Relaxed structures from a DFT study of thiophene adsorbed on Si0.5Ge0.5(100)-(2×1), with one H on each dimer atom

They can include metastable forms and reference structures, such as a clean host or a free molecule. Learned potentials proposed many of the starting structures, and made any amorphous part.

A slab (C4Ge28H28SSi28), relaxed in r2SCAN+rVV10 with the first 32 atoms held:
89
Lattice="11.0667 0 0 0 11.0667 0 0 0 32" pbc="T T F"
H 3.598 0.842 5.015
H 9.121 0.841 5.006
H 4.704 1.916 5.021
H 10.257 1.954 5.036
H 0.807 3.582 5.037
H 6.372 3.599 5.017
H 1.93 4.685 5.029
H 7.483 4.721 5.046
H 9.133 6.326 5.044
H 3.584 6.371 5
H 4.724 7.489 5.036
H 10.237 7.505 5.044
H 0.831 9.102 5.049
H 6.342 9.119 5.042
H 1.928 10.234 5.017
H 7.467 10.225 5.018
Ge 2.767 0 5.959
Ge 8.3 0 5.959
Si 0 2.767 5.959
Ge 5.533 2.767 5.959
Ge 2.767 5.533 5.959
Si 8.3 5.533 5.959
Si 0 8.3 5.959
Si 5.533 8.3 5.959
Si 1.383 1.383 7.343
Ge 6.917 1.383 7.343
Si 4.15 4.15 7.343
Ge 9.683 4.15 7.343
Si 1.383 6.917 7.343
Si 6.917 6.917 7.343
Ge 4.15 9.683 7.343
Ge 9.683 9.683 7.343
Si 2.725 2.807 8.676
Si 0.051 5.512 8.703
Ge 5.533 5.533 8.72
Ge 2.754 8.276 8.741
Si 8.259 8.303 8.689
Si 5.549 11.048 8.715
Ge 11.065 0.045 8.76
Ge 8.332 2.74 8.786
Ge 4.119 1.385 9.987
Ge 9.668 6.9 9.986
Si 1.368 4.128 10.138
Si 6.932 4.162 10.059
Si 1.396 9.7 10.053
Si 9.717 1.401 10.228
Ge 4.159 6.915 10.221
Ge 6.906 9.668 10.168
Ge 5.532 2.78 11.37
Si 8.282 5.542 11.352
Ge 11.056 8.325 11.364
Si 2.769 11.053 11.352
Si 0.039 2.763 11.582
Ge 2.729 5.489 11.623
Si 5.534 8.304 11.633
Ge 8.342 11.063 11.632
Si 1.465 1.285 12.819
Si 6.987 6.839 12.83
Si 4.081 9.771 12.832
Ge 6.83 1.438 12.93
Ge 9.632 4.238 12.852
Ge 1.288 6.988 12.934
Si 9.783 9.614 12.907
Ge 4.218 4.07 12.964
Si 4.999 0.449 14.103
Si 6.066 5.082 14.105
Si 10.508 6.066 14.123
Ge 8.786 7.794 14.106
Ge 2.267 8.879 14.127
Si 0.512 10.594 14.071
Ge 3.263 2.16 14.151
Ge 7.775 3.325 14.159
H 5.354 0.031 15.492
H 5.746 5.523 15.495
H 10.812 5.698 15.535
H 8.362 8.156 15.538
H 0.166 11.008 15.464
H 2.832 2.446 15.59
H 8.182 2.99 15.605
H 2.669 8.543 15.573
S 2.371 5.123 16.738
H 0.243 3.964 17.016
C 1.281 3.932 17.307
H 4.667 4.852 17.513
C 3.684 4.412 17.573
C 1.912 3.023 18.111
C 3.293 3.298 18.264
H 1.404 2.186 18.571
H 3.97 2.7 18.858

A slab (C4Ge28H28SSi28), relaxed in r2SCAN+rVV10 with the first 32 atoms held:
89
Lattice="11.0667 0 0 0 11.0667 0 0 0 32" pbc="T T F"
H 3.598 0.842 5.015
H 9.121 0.841 5.006
H 4.704 1.916 5.021
H 10.257 1.954 5.036
H 0.807 3.582 5.037
H 6.372 3.599 5.017
H 1.93 4.685 5.029
H 7.483 4.721 5.046
H 9.133 6.326 5.044
H 3.584 6.371 5
H 4.724 7.489 5.036
H 10.237 7.505 5.044
H 0.831 9.102 5.049
H 6.342 9.119 5.042
H 1.928 10.234 5.017
H 7.467 10.225 5.018
Ge 2.767 0 5.959
Ge 8.3 0 5.959
Si 0 2.767 5.959
Ge 5.533 2.767 5.959
Ge 2.767 5.533 5.959
Si 8.3 5.533 5.959
Si 0 8.3 5.959
Si 5.533 8.3 5.959
Si 1.383 1.383 7.343
Ge 6.917 1.383 7.343
Si 4.15 4.15 7.343
Ge 9.683 4.15 7.343
Si 1.383 6.917 7.343
Si 6.917 6.917 7.343
Ge 4.15 9.683 7.343
Ge 9.683 9.683 7.343
Si 2.725 2.806 8.675
Si 0.052 5.512 8.702
Ge 5.533 5.533 8.721
Ge 2.754 8.276 8.741
Si 8.258 8.304 8.688
Si 5.55 11.049 8.715
Ge 11.063 0.046 8.76
Ge 8.33 2.74 8.787
Ge 4.12 1.386 9.988
Ge 9.667 6.899 9.982
Si 1.369 4.127 10.136
Si 6.931 4.162 10.062
Si 1.395 9.699 10.052
Si 9.712 1.398 10.229
Ge 4.163 6.918 10.222
Ge 6.906 9.669 10.17
Ge 5.53 2.78 11.376
Si 8.284 5.543 11.35
Ge 11.051 8.325 11.361
Si 2.77 11.051 11.35
Si 0.034 2.764 11.576
Ge 2.731 5.49 11.619
Si 5.539 8.306 11.639
Ge 8.337 11.062 11.641
Si 1.456 1.281 12.808
Ge 9.63 4.236 12.849
Si 6.992 6.835 12.831
Si 4.083 9.775 12.837
Ge 6.826 1.443 12.943
Ge 1.285 6.986 12.924
Si 9.779 9.607 12.913
Ge 4.226 4.084 12.968
Si 4.99 0.456 14.116
Ge 3.248 2.169 14.137
Si 6.069 5.094 14.124
Si 10.522 6.05 14.129
Ge 8.794 7.779 14.116
Ge 2.266 8.875 14.121
Si 0.511 10.59 14.067
Ge 7.774 3.334 14.165
H 5.333 0.039 15.507
H 5.745 5.568 15.495
H 10.863 5.652 15.528
H 8.365 8.144 15.546
H 0.17 11.008 15.46
H 2.774 2.468 15.569
H 8.203 2.986 15.601
H 2.663 8.533 15.567
H 2.962 4.366 17.134
S 5.123 3.251 17.325
C 3.975 4.512 17.474
C 6.36 4.202 18.026
C 4.53 5.624 18.044
H 7.351 3.797 18.148
H 3.978 6.535 18.226
C 5.902 5.447 18.36
H 6.523 6.207 18.814

A slab (C4Ge28H28SSi28), relaxed in r2SCAN+rVV10 with the first 32 atoms held:
89
Lattice="11.0667 0 0 0 11.0667 0 0 0 32" pbc="T T F"
H 3.598 0.842 5.015
H 9.121 0.841 5.006
H 4.704 1.916 5.021
H 10.257 1.954 5.036
H 0.807 3.582 5.037
H 6.372 3.599 5.017
H 1.93 4.685 5.029
H 7.483 4.721 5.046
H 9.133 6.326 5.044
H 3.584 6.371 5
H 4.724 7.489 5.036
H 10.237 7.505 5.044
H 0.831 9.102 5.049
H 6.342 9.119 5.042
H 1.928 10.234 5.017
H 7.467 10.225 5.018
Ge 2.767 0 5.959
Ge 8.3 0 5.959
Si 0 2.767 5.959
Ge 5.533 2.767 5.959
Ge 2.767 5.533 5.959
Si 8.3 5.533 5.959
Si 0 8.3 5.959
Si 5.533 8.3 5.959
Si 1.383 1.383 7.343
Ge 6.917 1.383 7.343
Si 4.15 4.15 7.343
Ge 9.683 4.15 7.343
Si 1.383 6.917 7.343
Si 6.917 6.917 7.343
Ge 4.15 9.683 7.343
Ge 9.683 9.683 7.343
Si 2.725 2.807 8.674
Si 0.052 5.513 8.702
Ge 5.533 5.533 8.722
Ge 2.754 8.277 8.742
Si 8.258 8.303 8.688
Si 5.549 11.047 8.714
Ge 11.064 0.045 8.761
Ge 8.331 2.741 8.787
Ge 4.119 1.386 9.985
Ge 9.666 6.899 9.983
Si 1.371 4.131 10.135
Si 6.932 4.162 10.062
Si 1.395 9.699 10.056
Si 9.714 1.398 10.228
Ge 4.162 6.919 10.224
Ge 6.903 9.664 10.168
Ge 5.53 2.778 11.37
Si 8.283 5.544 11.354
Ge 11.052 8.322 11.363
Si 2.77 11.056 11.351
Si 0.037 2.769 11.572
Ge 2.732 5.493 11.623
Si 5.537 8.303 11.644
Ge 8.335 11.056 11.631
Si 1.457 1.292 12.808
Ge 9.637 4.238 12.846
Si 6.992 6.833 12.842
Si 4.08 9.777 12.839
Ge 6.828 1.435 12.93
Ge 1.284 6.985 12.934
Si 9.773 9.606 12.906
Ge 4.231 4.083 12.963
Si 4.992 0.459 14.11
Ge 3.252 2.178 14.138
Si 6.083 5.07 14.119
Si 10.521 6.049 14.138
Ge 8.796 7.781 14.121
Ge 2.246 8.894 14.111
Si 0.496 10.606 14.055
Ge 7.786 3.317 14.15
H 5.338 0.044 15.504
H 5.798 5.476 15.518
H 10.856 5.648 15.536
H 8.367 8.153 15.549
H 0.16 11.016 15.451
H 2.8 2.496 15.573
H 8.197 2.974 15.592
H 2.606 8.594 15.573
S 3.204 5.992 16.762
H 4.401 8.11 16.948
C 4.426 7.08 17.265
H 3.464 3.715 17.592
C 3.921 4.691 17.611
C 5.351 6.458 18.059
C 5.061 5.085 18.257
H 6.207 6.965 18.48
H 5.668 4.415 18.852

A slab (C4Ge28H28SSi28), relaxed in r2SCAN+rVV10 with the first 32 atoms held:
89
Lattice="11.0667 0 0 0 11.0667 0 0 0 32" pbc="T T F"
H 3.598 0.842 5.015
H 9.121 0.841 5.006
H 4.704 1.916 5.021
H 10.257 1.954 5.036
H 0.807 3.582 5.037
H 6.372 3.599 5.017
H 1.93 4.685 5.029
H 7.483 4.721 5.046
H 9.133 6.326 5.044
H 3.584 6.371 5
H 4.724 7.489 5.036
H 10.237 7.505 5.044
H 0.831 9.102 5.049
H 6.342 9.119 5.042
H 1.928 10.234 5.017
H 7.467 10.225 5.018
Ge 2.767 0 5.959
Ge 8.3 0 5.959
Si 0 2.767 5.959
Ge 5.533 2.767 5.959
Ge 2.767 5.533 5.959
Si 8.3 5.533 5.959
Si 0 8.3 5.959
Si 5.533 8.3 5.959
Si 1.383 1.383 7.343
Ge 6.917 1.383 7.343
Si 4.15 4.15 7.343
Ge 9.683 4.15 7.343
Si 1.383 6.917 7.343
Si 6.917 6.917 7.343
Ge 4.15 9.683 7.343
Ge 9.683 9.683 7.343
Si 2.724 2.806 8.674
Si 0.049 5.513 8.702
Ge 5.533 5.534 8.721
Ge 2.751 8.279 8.742
Si 8.258 8.304 8.688
Si 5.551 11.047 8.713
Ge 11.063 0.046 8.762
Ge 8.332 2.74 8.787
Ge 4.12 1.384 9.982
Ge 9.666 6.902 9.986
Si 1.363 4.126 10.133
Si 6.933 4.162 10.06
Si 1.393 9.702 10.059
Si 9.714 1.398 10.233
Ge 4.161 6.921 10.221
Ge 6.911 9.672 10.169
Ge 5.535 2.773 11.366
Si 8.28 5.544 11.353
Ge 11.046 8.329 11.368
Si 2.772 11.059 11.353
Si 0.035 2.763 11.584
Ge 2.723 5.491 11.609
Si 5.539 8.313 11.633
Ge 8.342 11.062 11.647
Si 1.459 1.282 12.819
Si 6.988 6.845 12.831
Si 4.086 9.777 12.834
Ge 6.825 1.44 12.943
Ge 4.216 4.076 12.94
Ge 9.63 4.241 12.854
Ge 1.286 6.986 12.923
Si 9.785 9.616 12.929
Si 4.99 0.458 14.116
Ge 3.252 2.179 14.145
Ge 7.755 3.347 14.148
Si 6.048 5.095 14.096
Si 10.522 6.055 14.134
Ge 8.793 7.784 14.117
Ge 2.274 8.871 14.114
Si 0.527 10.586 14.077
H 5.336 0.041 15.507
H 5.711 5.504 15.492
H 10.858 5.657 15.534
H 8.347 8.133 15.546
H 0.243 10.992 15.477
H 2.821 2.523 15.581
H 8.122 3.055 15.611
H 2.674 8.528 15.559
S 8.775 0.526 16.781
H 10.017 2.625 16.892
C 10.034 1.599 17.225
H 9.029 9.321 17.624
C 9.501 10.29 17.618
C 10.976 0.97 17.991
C 10.671 10.671 18.217
H 0.792 1.466 18.372
H 0.221 9.998 18.796

A slab (C4Ge28H28SSi28), relaxed in r2SCAN+rVV10 with the first 32 atoms held:
89
Lattice="11.0667 0 0 0 11.0667 0 0 0 32" pbc="T T F"
H 3.598 0.842 5.015
H 9.121 0.841 5.006
H 4.704 1.916 5.021
H 10.257 1.954 5.036
H 0.807 3.582 5.037
H 6.372 3.599 5.017
H 1.93 4.685 5.029
H 7.483 4.721 5.046
H 9.133 6.326 5.044
H 3.584 6.371 5
H 4.724 7.489 5.036
H 10.237 7.505 5.044
H 0.831 9.102 5.049
H 6.342 9.119 5.042
H 1.928 10.234 5.017
H 7.467 10.225 5.018
Ge 2.767 0 5.959
Ge 8.3 0 5.959
Si 0 2.767 5.959
Ge 5.533 2.767 5.959
Ge 2.767 5.533 5.959
Si 8.3 5.533 5.959
Si 0 8.3 5.959
Si 5.533 8.3 5.959
Si 1.383 1.383 7.343
Ge 6.917 1.383 7.343
Si 4.15 4.15 7.343
Ge 9.683 4.15 7.343
Si 1.383 6.917 7.343
Si 6.917 6.917 7.343
Ge 4.15 9.683 7.343
Ge 9.683 9.683 7.343
Si 2.731 2.804 8.675
Si 0.037 5.516 8.705
Ge 5.532 5.538 8.723
Ge 2.757 8.277 8.74
Si 8.265 8.284 8.687
Si 5.544 11.055 8.713
Ge 11.064 0.05 8.76
Ge 8.334 2.744 8.787
Ge 4.132 1.402 10.007
Ge 9.647 6.879 10.023
Si 1.401 9.705 10.047
Si 1.362 4.127 10.113
Si 6.938 4.173 10.06
Ge 6.904 9.653 10.133
Si 9.716 1.405 10.23
Ge 4.16 6.919 10.227
Ge 11.062 8.323 11.349
Ge 5.561 2.805 11.389
Si 8.25 5.521 11.421
Si 2.77 11.063 11.355
Si 0.044 2.781 11.578
Ge 2.71 5.481 11.597
Si 5.547 8.318 11.628
Ge 8.331 11.033 11.586
Si 1.458 1.293 12.821
Si 4.08 9.774 12.831
Ge 6.84 1.401 12.89
Ge 4.206 4.082 12.939
Ge 9.653 4.242 12.891
Si 6.975 6.865 12.877
Ge 1.285 6.986 12.92
Si 9.788 9.618 12.875
Si 5.001 0.454 14.094
Ge 3.262 2.174 14.143
Ge 8.813 7.823 14.119
Ge 2.261 8.879 14.112
Si 0.505 10.594 14.057
Si 5.572 5.542 14.245
Si 10.529 6.08 14.16
Ge 8.255 2.804 14.277
H 4.612 6.532 14.831
H 9.221 1.816 14.965
H 5.363 0.047 15.486
H 8.442 8.293 15.531
H 0.155 10.991 15.453
H 2.848 2.511 15.586
H 10.891 5.706 15.557
H 2.655 8.543 15.56
C 6.347 4.784 15.833
C 7.236 3.518 15.853
H 6.632 2.652 16.133
H 5.437 4.556 16.415
H 6.753 6.897 16.547
C 7.093 5.87 16.557
S 8.484 3.761 17.189
C 8.153 5.467 17.259
H 8.79 6.095 17.867
